Relaxed structures: Ga on AlAs(110)

The contact is strained to fit the semiconductor's face, in one or more orientations, and the learned potential PET-MAD chose the terminations. DFT then relaxed each cell, with the semiconductor's middle held.

A periodic cell with two interfaces (Al49As53Ga70), relaxed in r2SCAN:
172
Lattice="-8.0275 0 0 -4.0138 -11.3526 0 -0.0297 -0.2788 41.1606" pbc="T T T"
Al -10.034 -8.514 0
Al -6.021 -8.514 0
As -8.027 -7.095 0
As -4.014 -7.095 0
Al -6.021 -2.838 0
Al -2.007 -2.838 0
As -8.027 -1.419 0
As -4.014 -1.419 0
Al -8.028 -11.353 2.007
Al -4.014 -11.353 2.007
As -10.034 -9.934 2.007
As -6.021 -9.934 2.007
Al -8.027 -5.676 2.007
Al -4.014 -5.676 2.007
As -6.021 -4.257 2.007
As -2.007 -4.257 2.007
Al -10.034 -8.515 4.014
Al -6.021 -8.515 4.014
As -8.027 -7.095 4.014
As -4.014 -7.095 4.014
Al -6.021 -2.838 4.014
Al -2.007 -2.838 4.014
As -8.027 -1.419 4.014
As -4.014 -1.419 4.014
Al -8.028 -11.353 6.021
Al -4.014 -11.353 6.021
As -10.034 -9.934 6.021
As -6.021 -9.934 6.021
Al -8.027 -5.676 6.021
Al -4.014 -5.676 6.021
As -6.021 -4.257 6.021
As -2.007 -4.257 6.021
Al -10.034 -8.516 8.032
Al -6.031 -8.522 8.043
As -8.03 -7.092 8.044
As -4.022 -7.111 8
Al -6.038 -2.817 8.012
Al -2.012 -2.828 8.025
As -8.041 -1.399 8.032
As -4.021 -1.411 8.037
Al -8.022 -11.336 10.047
As -10.037 -9.942 10.04
Al -4.04 -5.645 9.958
As -2.025 -4.26 10.014
As -6.042 -4.238 10.003
Al -4.028 -11.34 10.052
As -6.032 -9.92 10.08
Al -8.046 -5.673 10.062
As -4.058 -7.083 11.908
Al -10.1 -8.505 12.029
Al -5.988 -2.838 12.016
As -8.046 -1.495 12.001
Ga -6.053 -8.483 12.104
As -8.089 -7.077 12.102
Ga -2.033 -2.914 12.076
As -3.991 -1.384 12.066
Ga -4.015 -5.788 13.972
As -5.991 -4.321 13.956
Ga -2.091 -4.282 14.132
Ga -0.154 -0.244 14.066
Ga -10.55 -9.693 14.22
Ga -8.028 -5.681 14.168
Ga -5.889 -9.642 14.346
Ga -3.493 -0.444 14.315
Ga -8.392 -9.723 15.604
Ga -2.978 -7.582 15.639
Ga -5.666 -7.213 15.602
Ga -3.138 -2.516 15.799
Ga -6.103 -0.505 15.752
Ga -5.598 -3.009 15.982
Ga -8.286 -7.218 16.22
Ga -1.169 -0.797 16.326
Ga -9.24 -4.198 16.539
Ga -5.084 -9.527 16.834
Ga -5.249 -5.474 17.487
Ga -2.292 -6.277 17.809
Ga -8.498 -11.065 17.918
Ga -7.177 -3.725 17.879
Ga -11.197 -10.93 18.006
Ga -7.181 -8.816 18.109
Ga -2.851 -1.643 18.342
Ga -3.557 -8.343 18.686
Ga -7.599 -6.246 18.723
Ga -3.42 -4.091 18.719
Ga -8.18 -1.608 19.025
Ga -9.563 -9.605 19.841
Ga -5.726 -3.044 19.937
Ga -5.601 -7.546 20.197
Ga -9.654 -5.325 20.292
Ga -4.755 -0.746 20.468
Ga -4.429 -9.993 20.675
Ga -1.998 -0.705 20.706
Ga -8.475 -7.599 20.936
Ga -4.484 -5.352 20.874
Ga -8.529 -3.159 20.999
Ga -10.379 -11.03 22.262
Ga -6.412 -4.176 22.346
Ga -6.525 -8.553 22.48
Ga -2.542 -6.55 22.5
Ga -7.533 -11.031 22.7
Ga -3.606 -8.792 22.913
Ga -2.179 -2.255 22.901
Ga -3.692 -4.263 23.133
Ga -7.795 -6.224 23.17
Ga -7.507 -1.787 23.215
Ga -5.415 -10.201 24.295
Ga -9.426 -9.791 24.352
Ga -5.464 -3.168 24.711
Ga -3.472 -1.179 24.91
Ga -7.436 -8.319 25.039
Ga -9.583 -6.553 25.14
Ga -7.803 -4.376 25.07
Ga -6.269 -0.792 25.348
Ga -1.057 -2.113 25.371
Ga -3.454 -8.4 25.498
Ga -3.728 -5.072 25.588
Ga -5.937 -9.715 26.79
Ga -4.975 -6.948 26.885
Ga -1.664 -4.353 26.866
Ga -10.21 -10.144 26.964
Ga -7.694 -6.437 26.984
Ga -5.938 -4.495 26.965
Ga -0.263 -0.388 27.041
Ga -7.96 -11.415 27.159
Ga -10.138 -8.833 29.109
Al -6.004 -3.086 29.051
Al -1.956 -3.127 29.098
As -8.022 -1.672 29.145
As -3.966 -1.684 29.053
Al -6.075 -8.817 29.207
As -8.11 -7.433 29.184
As -4.1 -7.368 29.175
As -10.056 -10.233 31.133
Al -8.072 -5.928 31.128
Al -4.065 -5.914 31.14
As -6.066 -4.5 31.088
As -2.049 -4.523 31.119
Al -4.045 -0.326 31.114
As -6.06 -10.272 31.16
Al -8.044 -0.289 31.156
Al -10.059 -8.787 33.128
Al -6.051 -8.794 33.131
As -8.053 -7.366 33.125
As -4.044 -7.371 33.125
Al -6.059 -3.127 33.131
Al -2.045 -3.114 33.135
As -4.058 -1.71 33.139
As -8.059 -1.71 33.15
As -10.064 -10.212 35.14
As -6.05 -10.212 35.14
Al -8.057 -5.955 35.14
Al -4.044 -5.955 35.14
As -6.05 -4.536 35.14
As -2.037 -4.536 35.14
Al -8.057 -0.279 35.14
Al -4.044 -0.279 35.14
Al -10.064 -8.793 37.147
Al -6.05 -8.793 37.147
As -8.057 -7.374 37.147
As -4.044 -7.374 37.147
Al -6.05 -3.117 37.147
Al -2.037 -3.117 37.147
As -8.057 -1.698 37.147
As -4.044 -1.698 37.147
As -10.064 -10.212 39.154
As -6.05 -10.212 39.154
Al -8.057 -5.955 39.154
Al -4.044 -5.955 39.154
As -6.05 -4.536 39.154
As -2.037 -4.536 39.154
Al -8.057 -0.279 39.154
Al -4.044 -0.279 39.154

A periodic cell with two interfaces (Al68As72Ga95), relaxed in r2SCAN:
235
Lattice="-8.0275 5.6763 0 -4.0138 -11.3526 0 2.5639 2.1186 44.141" pbc="T T T"
Al -6.021 -8.514 0
As -8.027 -7.095 0
As -4.014 -7.095 0
Al -10.034 -2.838 0
Al -6.021 -2.838 0
Al -2.007 -2.838 0
As -8.027 -1.419 0
As -4.014 -1.419 0
Al -6.021 2.838 0
As -8.027 4.257 0
Al -8.028 -5.676 2.007
Al -4.014 -5.676 2.007
As -10.034 -4.257 2.007
As -6.021 -4.257 2.007
As -2.007 -4.257 2.007
Al -8.028 0 2.007
Al -4.014 0 2.007
Al 0 0 2.007
As -6.021 1.419 2.007
As -2.007 1.419 2.007
Al -6.021 -8.514 4.014
As -8.027 -7.095 4.014
As -4.014 -7.095 4.014
Al -10.034 -2.838 4.014
Al -6.021 -2.838 4.014
Al -2.007 -2.838 4.014
As -8.027 -1.419 4.014
As -4.014 -1.419 4.014
Al -6.021 2.838 4.014
As -8.027 4.257 4.014
Al -8.028 -5.676 6.021
Al -4.014 -5.676 6.021
As -10.034 -4.257 6.021
As -6.021 -4.257 6.021
As -2.007 -4.257 6.021
Al -8.027 0 6.021
Al -4.014 0 6.021
Al 0 0 6.021
As -6.021 1.419 6.021
As -2.007 1.419 6.021
Al -6.027 -8.516 8.032
As -8.025 -7.082 8.044
As -4.013 -7.103 8.014
Al -10.034 -2.847 8.044
Al -6.023 -2.83 8.02
Al -2.005 -2.825 8.017
As -8.032 -1.423 8.008
As -4.018 -1.415 8.046
Al -6.012 2.848 8.023
As -8.019 4.268 8.044
Al -4.036 -5.663 10
As -2.005 -4.252 10.005
As -6.027 -4.24 10.024
Al -8.022 0.028 9.983
As -6.004 1.414 10.013
As -2.006 1.385 10.017
Al -8.026 -5.651 10.059
As -10.026 -4.234 10.078
Al -4.011 -0.006 10.076
Al 0.031 0.01 10.071
As -4.102 -7.17 11.925
As -8.02 -7.126 12.037
Al -1.971 -2.794 11.98
As -8.021 -1.393 11.953
Al -6.031 2.816 12.021
Al -6.069 -8.641 12.068
Al -6.054 -2.866 12.058
Ga -10.039 -2.808 12.109
As -4.02 -1.456 12.096
As -7.977 4.32 12.111
Ga -4.124 -5.719 13.845
As -2.129 -4.322 13.881
Ga -8.172 -0.075 13.999
Ga -6.155 -4.146 14.207
Ga -2.239 1.395 14.221
Ga -6.312 1.686 14.239
Ga -8.143 -6.09 14.268
Ga -10.162 -3.676 14.399
Ga -7.129 5.194 14.374
Ga -3.645 -0.853 14.476
Ga -1.223 -0.689 15.72
Ga -4.309 -9.562 15.83
Ga -3.241 -7.166 15.816
Ga -2.568 -2.932 15.823
Ga -8.772 -1.768 15.776
Ga -5.474 3.689 15.769
Ga -5.235 -2.513 15.878
Ga -4.321 1.209 15.855
Ga -2.826 3.294 15.904
Ga -5.548 -5.946 15.97
Ga -8.11 -4.161 15.954
Ga -6.479 -0.344 15.985
Ga -7.857 2.629 16.236
Ga -8.883 -4.929 18.189
Ga -8.277 -1.497 18.231
Ga -1.052 -0.824 18.212
Ga -7.039 0.866 18.212
Ga -6.275 4.241 18.157
Ga -4.277 -8.977 18.274
Ga -2.937 -6.72 18.275
Ga -6.121 -5.179 18.266
Ga -2.283 -3.239 18.291
Ga -4.959 -2.877 18.316
Ga -4.278 0.54 18.286
Ga -2.959 2.846 18.363
Ga -1.25 -5.197 19.672
Ga -9.928 -3.033 19.719
Ga 0.733 0.448 19.732
Ga -8.002 2.868 19.71
Ga -3.888 -4.786 19.828
Ga -7.256 -3.366 19.789
Ga -3.317 -1.362 19.807
Ga -5.998 -0.985 19.777
Ga -5.322 2.411 19.81
Ga -5.232 -7.064 19.855
Ga -7.905 -6.628 19.855
Ga -1.988 0.94 19.874
Ga -2.285 -7.995 22.078
Ga -0.324 -2.288 22.135
Ga -9.018 -0.025 22.076
Ga -4.943 -7.598 22.234
Ga -4.225 -4.205 22.239
Ga -6.862 -3.982 22.162
Ga -2.947 -1.871 22.23
Ga -6.175 -0.509 22.189
Ga -4.939 1.809 22.216
Ga -6.99 5.621 22.167
Ga -8.353 -6.183 22.25
Ga -2.254 1.488 22.274
Ga -7.95 -1.972 23.396
Ga -7.317 1.409 23.508
Ga -9.3 -4.235 23.623
Ga -1.961 -3.806 23.686
Ga -1.231 -0.375 23.749
Ga 0.068 1.89 23.745
Ga -6.054 3.705 23.746
Ga -3.153 -6.142 23.817
Ga -5.898 -5.788 23.806
Ga -3.321 3.325 23.769
Ga -3.969 -0.102 23.883
Ga -5.309 -2.424 23.973
Ga -6.742 -4.21 25.681
Ga -7.773 -1.645 25.829
Ga -7.625 1.127 25.946
Ga -2.323 -7.018 26.059
Ga -9.36 -3.758 26.082
Ga -0.842 -1.113 26.095
Ga -5.604 -6.775 26.243
Ga -1.983 -3.351 26.15
Ga -3.443 0.829 26.2
Ga -0.21 2.446 26.175
Ga -3.906 3.258 26.234
Ga -6.463 3.5 26.226
Ga -4.441 -3.225 26.356
Ga -5.431 -0.869 26.572
Ga -3.058 -1.354 27.691
Ga -5.595 1.444 27.667
Ga -1.353 0.924 27.802
Ga -1.413 -5.084 27.866
Ga -5.545 -4.844 27.988
Ga -3.525 4.921 28.141
Ga -3.605 -6.407 28.162
As -9.488 -4.955 28.183
Ga 0.602 -0.731 28.158
Ga -7.309 -0.622 28.319
Al -1.47 -3.664 30.028
As -3.4 -2.136 30.025
Ga -1.492 2.035 30.009
As -3.501 -7.848 30.129
Al -5.427 -3.553 30.093
Al -9.484 -3.504 30.148
Al -5.467 2.185 30.057
As -7.53 3.51 30.132
As -7.436 -2.165 30.202
As -3.43 3.55 30.161
Al -3.433 -0.694 32.044
As -5.452 0.71 32.044
Al -3.466 -6.409 32.118
As -5.436 -4.955 32.114
As -1.454 -4.998 32.095
Al 0.534 -0.712 32.107
As -1.448 0.721 32.093
Al -3.434 4.992 32.127
As -5.469 6.373 32.11
Al -7.458 -0.702 32.152
As -3.456 -7.821 34.123
Al -9.478 -3.561 34.116
Al -1.454 -3.554 34.088
Al -5.449 -3.544 34.115
As -7.466 -2.142 34.134
As -3.451 -2.12 34.067
As 0.561 -2.146 34.102
Al -5.451 2.118 34.076
Al -1.453 2.126 34.106
As -3.453 3.549 34.115
Al -3.453 -6.393 36.119
As -5.458 -4.974 36.116
As -1.451 -4.968 36.107
Al -7.469 -0.71 36.123
Al -3.454 -0.721 36.101
Al 0.558 -0.725 36.11
As -5.459 0.706 36.099
As -1.448 0.697 36.111
Al -3.453 4.961 36.12
As -5.463 6.372 36.12
As -3.457 -7.815 38.12
Al -9.477 -3.558 38.12
Al -5.464 -3.558 38.12
Al -1.45 -3.558 38.12
As -7.47 -2.139 38.12
As -3.457 -2.139 38.12
As 0.557 -2.139 38.12
Al -5.464 2.119 38.12
Al -1.45 2.119 38.12
As -3.457 3.538 38.12
Al -3.457 -6.396 40.127
As -5.464 -4.977 40.127
As -1.45 -4.977 40.127
Al -7.47 -0.72 40.127
Al -3.457 -0.72 40.127
Al 0.557 -0.72 40.127
As -5.464 0.699 40.127
As -1.45 0.699 40.127
Al -3.457 4.957 40.127
As -5.464 6.376 40.127
As -3.457 -7.815 42.134
Al -9.477 -3.558 42.134
Al -5.464 -3.558 42.134
Al -1.45 -3.558 42.134
As -7.47 -2.139 42.134
As -3.457 -2.139 42.134
As 0.557 -2.139 42.134
Al -5.464 2.119 42.134
Al -1.45 2.119 42.134
As -3.457 3.538 42.134

A periodic cell with two interfaces (Al54As58Ga70), relaxed in r2SCAN:
182
Lattice="-8.0275 0 0 -4.0138 -11.3526 0 3.9691 3.8492 43.629" pbc="T T T"
Al -10.034 -8.514 0
Al -6.021 -8.514 0
As -8.027 -7.095 0
As -4.014 -7.095 0
Al -6.021 -2.838 0
Al -2.007 -2.838 0
As -8.027 -1.419 0
As -4.014 -1.419 0
As -10.034 -9.934 2.007
As -6.021 -9.934 2.007
Al -8.028 -5.676 2.007
Al -4.014 -5.676 2.007
As -6.021 -4.257 2.007
As -2.007 -4.257 2.007
Al -4.014 0 2.007
Al 0 0 2.007
Al -10.034 -8.514 4.014
Al -6.021 -8.514 4.014
As -8.027 -7.095 4.014
As -4.014 -7.095 4.014
Al -6.021 -2.838 4.014
Al -2.007 -2.838 4.014
As -8.027 -1.419 4.014
As -4.014 -1.419 4.014
As -10.034 -9.934 6.021
As -6.021 -9.934 6.021
Al -8.027 -5.676 6.021
Al -4.014 -5.676 6.021
As -6.021 -4.257 6.021
As -2.007 -4.257 6.021
Al -4.014 0 6.021
Al 0 0 6.021
Al -10.034 -8.52 8.042
Al -6.016 -8.517 8.036
As -8.026 -7.103 8.023
As -4.011 -7.099 8.04
Al -6.012 -2.845 8.027
Al -2.007 -2.844 8.027
As -8.022 -1.427 8.019
As -4.01 -1.416 8.032
Al -8.021 -5.695 10.033
As -6.011 -4.28 10.026
As -2.004 -4.281 10.023
Al -4.009 0.013 10.036
Al 0.004 0.005 10.011
As -10.033 -9.928 10.07
As -6.012 -9.927 10.057
Al -4.006 -5.706 10.073
As -8.008 -7.131 12.036
Al -6.013 -2.824 11.999
Al -2.017 -2.839 12.003
As -4.009 -1.415 12.026
As -0.006 -1.427 11.988
Al -10.017 -8.52 12.104
Al -6.007 -8.543 12.101
As -3.999 -7.126 12.111
As -6.005 -4.317 13.94
Al -8.051 -5.691 14.012
As -2.003 -4.257 13.983
Al 0.036 -0.042 14
As -10 -9.983 14.116
As -6.023 -9.997 14.116
Ga -3.981 -5.708 14.136
Al -4.004 -0.102 14.101
Ga -5.948 -2.945 15.929
As 0.118 -1.532 15.912
Ga -1.826 -3.03 16.112
Ga -6.122 -8.662 16.178
Ga -3.874 -1.562 16.156
Ga -7.786 -6.727 16.259
Ga -4.558 -6.623 16.392
Ga -10.073 -9.354 16.496
Ga -2.093 -7.121 17.629
Ga -1.102 -4.778 17.692
Ga 0.653 0.019 17.698
Ga -6.463 -5.108 17.843
Ga -4.662 0.202 17.849
Ga -4.354 -8.973 17.854
Ga -7.855 -8.734 18.031
Ga -5.08 -2.921 18.386
Ga -2.651 -1.48 18.363
Ga -4.025 -5.461 18.668
Ga -0.824 -0.392 19.747
Ga -6.2 -1.142 19.808
Ga -9.191 -8.223 20.12
Ga -0.517 -4.585 20.092
Ga -2.938 -3.435 20.114
Ga -3.808 -8.491 20.186
Ga -3.719 0.186 20.326
Ga -6.076 -5.379 20.46
Ga -2.724 -6.119 20.851
Ga -0.06 -2.405 21.258
Ga -6.262 0.948 21.258
Ga -1.326 1.155 21.685
Ga -8.07 -6.55 21.793
Ga -5.444 -7.469 21.923
Ga -3.559 -1.731 21.998
Ga -7.763 -9.186 22.103
Ga -4.898 -3.967 22.209
Ga -3.446 -5.91 23.283
Ga -7.271 -3.529 23.453
Ga -1.46 -1.567 23.486
Ga -6.266 0.461 23.682
Ga -0.733 -5.777 24.068
Ga -4.832 -1.676 24.209
Ga -0.884 0.885 24.201
Ga -4.933 -7.865 24.47
Ga -4.28 2.022 24.524
Ga -4.796 -4.323 24.923
Ga -1.245 -3.473 25.303
Ga 0.755 -1.578 25.266
Ga -7.098 -7.168 25.528
Ga -3.027 -0.024 25.502
Ga 1.311 2.214 25.577
Ga -2.909 -6.582 25.683
Ga -3.406 -2.419 26.393
Ga -6.169 -4.971 26.969
Ga 0.495 0.198 27.04
Ga -0.782 -5.9 27.064
Ga -3.911 2.146 27.149
Ga -3.516 -4.825 27.588
Ga -5.814 -2.109 27.551
Ga -0.261 -3.437 27.657
Ga -1.841 0.722 27.686
Ga -5.772 -7.912 27.765
Ga 1.87 2.01 28.185
Ga -3.701 -7.8 29.344
Ga -5.53 -5.855 29.334
Ga -7.98 -7.511 29.385
Ga -1.994 -5.806 29.421
Ga 1.647 -0.296 29.406
Ga -0.173 -1.956 29.647
As -2.138 -0.49 29.738
Ga -4.287 -1.564 29.825
As -4.056 2.474 31.509
Al -5.99 -4.698 31.564
Ga -1.972 -4.638 31.569
As -4.029 -3.227 31.609
Al 1.985 1.005 31.573
Al -2.045 1.052 31.633
As -0.021 2.438 31.553
As 0.042 -3.271 31.674
Al -8.076 -7.494 33.555
Al -4.039 -7.504 33.571
As -6.051 -6.103 33.575
As -2.05 -6.072 33.579
Al -4.03 -1.807 33.621
Al 0 -1.799 33.625
As -6.026 -0.383 33.604
As -2.021 -0.391 33.62
Al -6.057 -4.672 35.588
Al -2.041 -4.667 35.596
As -4.049 -3.252 35.605
As -0.033 -3.247 35.608
Al -2.038 1.026 35.615
Al 1.98 1.029 35.61
As -4.045 2.449 35.585
As -0.029 2.44 35.594
Al -8.072 -7.503 37.608
Al -4.058 -7.503 37.608
As -6.065 -6.084 37.608
As -2.052 -6.084 37.608
Al -4.058 -1.827 37.608
Al -0.045 -1.827 37.608
As -2.052 -0.408 37.608
As 1.962 -0.408 37.608
Al -6.065 -4.665 39.615
Al -2.052 -4.665 39.615
As -4.058 -3.246 39.615
As -0.045 -3.246 39.615
Al -2.052 1.011 39.615
Al 1.962 1.011 39.615
As -4.058 2.43 39.615
As -0.045 2.43 39.615
Al -8.072 -7.503 41.622
Al -4.058 -7.503 41.622
As -6.065 -6.084 41.622
As -2.052 -6.084 41.622
Al -4.058 -1.827 41.622
Al -0.045 -1.827 41.622
As -2.052 -0.408 41.622
As 1.962 -0.408 41.622

A periodic cell with two interfaces (Al69As70Ga91), relaxed in r2SCAN:
230
Lattice="-8.0275 5.6763 0 -4.0138 -11.3526 0 -3.7918 5.1292 43.7633" pbc="T T T"
Al -6.021 -8.514 0
As -8.027 -7.095 0
As -4.014 -7.095 0
Al -10.034 -2.838 0
Al -6.021 -2.838 0
Al -2.007 -2.838 0
As -8.027 -1.419 0
As -4.014 -1.419 0
Al -6.021 2.838 0
As -8.027 4.257 0
Al -8.028 -5.676 2.007
Al -4.014 -5.676 2.007
As -10.034 -4.257 2.007
As -6.021 -4.257 2.007
As -2.007 -4.257 2.007
Al -8.027 0 2.007
Al -4.014 0 2.007
As -6.021 1.419 2.007
As -2.007 1.419 2.007
Al -8.028 5.676 2.007
Al -6.021 -8.514 4.014
As -8.028 -7.095 4.014
As -4.014 -7.095 4.014
Al -10.034 -2.838 4.014
Al -6.021 -2.838 4.014
Al -2.007 -2.838 4.014
As -8.028 -1.419 4.014
As -4.014 -1.419 4.014
Al -6.021 2.838 4.014
As -8.028 4.257 4.014
Al -8.028 -5.676 6.021
Al -4.014 -5.676 6.021
As -10.034 -4.257 6.021
As -6.021 -4.257 6.021
Al -8.027 0 6.021
Al -4.014 0 6.021
As -10.034 1.419 6.021
As -6.021 1.419 6.021
As -2.007 1.419 6.021
Al -8.028 5.676 6.021
Al -6.013 -8.51 8.023
As -8.022 -7.094 8.04
As -4.01 -7.09 8.042
Al -10.032 -2.842 8.034
Al -6.039 -2.819 8.009
As -8.043 -1.399 8.039
As -4.023 -1.419 8.02
Al -6.016 2.846 8.022
Al -10.041 2.853 8.019
As -8.022 4.252 8.019
Al -4.037 -5.623 10.024
As -10.019 -4.268 10.041
As -6.046 -4.232 10.007
Al -8.062 0.046 10.038
Al -4.03 0.031 9.999
As -6.027 1.421 10.021
As -1.986 1.372 9.988
As -10.072 1.462 10.038
Al -8.002 5.658 10.03
Al -8.009 -5.689 10.062
Al -5.923 -8.641 12.021
As -7.937 -7.178 12.043
Al -6.073 -2.769 11.971
As -12.043 -1.414 11.987
As -8.079 -1.334 12.049
As -4.078 -1.329 12.023
As -8.039 4.148 11.978
Al -10.028 -2.858 12.063
Al -10.131 2.841 12.075
Ga -5.981 2.78 12.07
Ga -6.14 -4.041 14.114
Ga -10.231 -4.219 14.173
Ga -4.732 -0.408 14.22
Ga -7.67 5.063 14.192
Ga -9.226 7.26 14.208
Ga -4.508 -6.307 14.263
Ga -7.516 -6.219 14.272
Ga -7.867 -0.217 14.291
Ga -10.277 1.782 14.349
Ga -6.075 1.828 14.392
Ga -6.388 -1.909 15.638
Ga -10.087 -0.489 15.62
Ga -8.217 2.762 15.641
Ga -5.535 4.314 15.566
Ga -6.168 -7.809 15.716
Ga -8.261 -4.052 15.695
Ga -3.586 1.43 15.673
Ga -11.476 -2.678 15.765
Ga -3.515 -1.972 15.787
Ga -4.305 -4.37 15.923
Ga -9.515 5.295 15.971
Ga -5.984 1.747 17.359
Ga -7.184 -1.254 17.964
Ga -9.145 2.476 18.026
Ga -7.932 5.619 17.999
Ga -5.264 -5.056 18.116
Ga -7.743 -3.942 18.124
Ga -9.7 -0.11 18.052
Ga -3.463 0.666 18.116
Ga -5.51 4.346 18.108
Ga -5.827 -7.583 18.167
Ga -11.426 -3.165 18.182
Ga -3.7 -1.967 18.259
Ga -9.822 -4.795 19.622
Ga -5.759 -2.916 19.633
Ga -9.234 -2.201 19.613
Ga -5.359 -0.259 19.612
Ga -9.5 7.299 19.637
Ga -7.42 -6.056 19.686
Ga -11.754 -1.018 19.685
Ga -7.732 0.84 19.662
Ga -11.228 1.552 19.661
Ga -4.045 2.735 19.679
Ga -7.343 3.459 19.714
Ga -9.749 4.668 19.698
Ga -10.351 -5.062 22.047
Ga -4.771 -0.159 22.019
Ga -8.912 7.52 22.045
Ga -6.837 -5.758 22.119
Ga -6.217 -3.157 22.051
Ga -8.727 -2.033 22.067
Ga -12.406 -1.238 22.093
Ga -8.315 0.563 22.077
Ga -10.721 1.807 22.069
Ga -6.879 3.696 22.146
Ga -10.427 4.417 22.08
Ga -4.458 2.491 22.158
Ga -8.463 5.424 23.524
Ga -4.666 -4.608 23.579
Ga -10.811 -2.961 23.576
Ga -6.601 -1.098 23.567
Ga -10.349 -0.378 23.568
Ga -6.398 -7.879 23.689
Ga -8.278 -4.088 23.669
Ga -2.981 0.872 23.748
Ga -8.877 2.782 23.678
Ga -4.891 4.66 23.704
Ga -6.437 1.531 23.796
Ga -4.013 -2.065 24.282
Ga -11.652 -3.371 25.868
Ga -9.599 -0.256 25.922
Ga -12.356 0.29 25.949
Ga -7.828 1.586 26.015
Ga -9.755 3.655 25.977
Ga -7.971 5.518 25.95
Ga -7.669 -4.07 26.105
Ga -13.753 -1.848 26.071
Ga -6.119 -1.198 26.09
Ga -3.878 0.579 26.136
Ga -5.445 4.899 26.145
Ga -9.804 7.102 27.237
Ga -5.542 -3.729 27.441
Ga -5.566 1.989 27.443
Ga -9.756 -3.933 27.513
Ga -8.214 -1.741 27.474
Ga -10.54 1.669 27.452
Ga -11.939 3.963 27.504
Ga -11.224 -1.587 27.605
Ga -7.562 3.675 27.621
Ga -3.659 3.822 27.588
Al -7.846 -0.532 29.65
As -5.795 -4.779 29.696
As -5.801 0.88 29.68
As -9.837 0.972 29.732
Al -7.795 5.007 29.75
Al -11.786 5.174 29.727
As -9.73 6.533 29.665
Al -7.763 -6.287 29.755
As -9.812 -4.905 29.756
Al -11.793 -0.509 29.802
Al -9.8 -3.383 31.699
Al -5.807 -3.348 31.694
As -11.81 -1.979 31.747
As -7.819 -1.936 31.686
Al -9.836 2.349 31.748
Al -5.791 2.276 31.711
As -11.833 3.747 31.727
Al -9.786 7.961 31.687
As -7.794 3.684 31.787
As -3.772 3.677 31.762
Al -7.793 -6.227 33.742
As -9.797 -4.803 33.716
Al -11.824 -0.541 33.739
Al -7.811 -0.547 33.717
As -13.826 0.886 33.704
As -9.818 0.873 33.718
As -5.801 0.867 33.727
Al -11.819 5.14 33.743
As -9.802 6.544 33.707
Al -7.791 5.137 33.751
Al -9.807 -3.386 35.73
Al -5.799 -3.386 35.728
As -11.819 -1.968 35.739
As -7.805 -1.963 35.73
Al -9.811 2.289 35.732
Al -5.798 2.29 35.733
As -11.817 3.707 35.738
As -7.803 3.708 35.746
As -3.788 3.706 35.744
Al -9.809 7.962 35.726
Al -7.806 -6.223 37.743
As -9.812 -4.804 37.743
Al -11.819 -0.547 37.743
Al -7.806 -0.547 37.743
As -13.826 0.872 37.743
As -9.812 0.872 37.743
As -5.799 0.872 37.743
Al -11.819 5.129 37.743
Al -7.806 5.129 37.743
As -9.812 6.548 37.743
Al -9.812 -3.385 39.749
As -11.819 -1.966 39.749
As -7.806 -1.966 39.749
Al -13.826 2.291 39.749
Al -9.812 2.291 39.749
Al -5.799 2.291 39.749
As -11.819 3.71 39.749
As -7.806 3.71 39.749
As -3.792 3.71 39.749
Al -9.812 7.967 39.749
Al -7.806 -6.223 41.756
As -9.812 -4.804 41.756
Al -11.819 -0.547 41.756
Al -7.806 -0.547 41.756
As -13.826 0.872 41.756
As -9.812 0.872 41.756
As -5.799 0.872 41.756
Al -11.819 5.129 41.756
Al -7.806 5.129 41.756
As -9.812 6.548 41.756
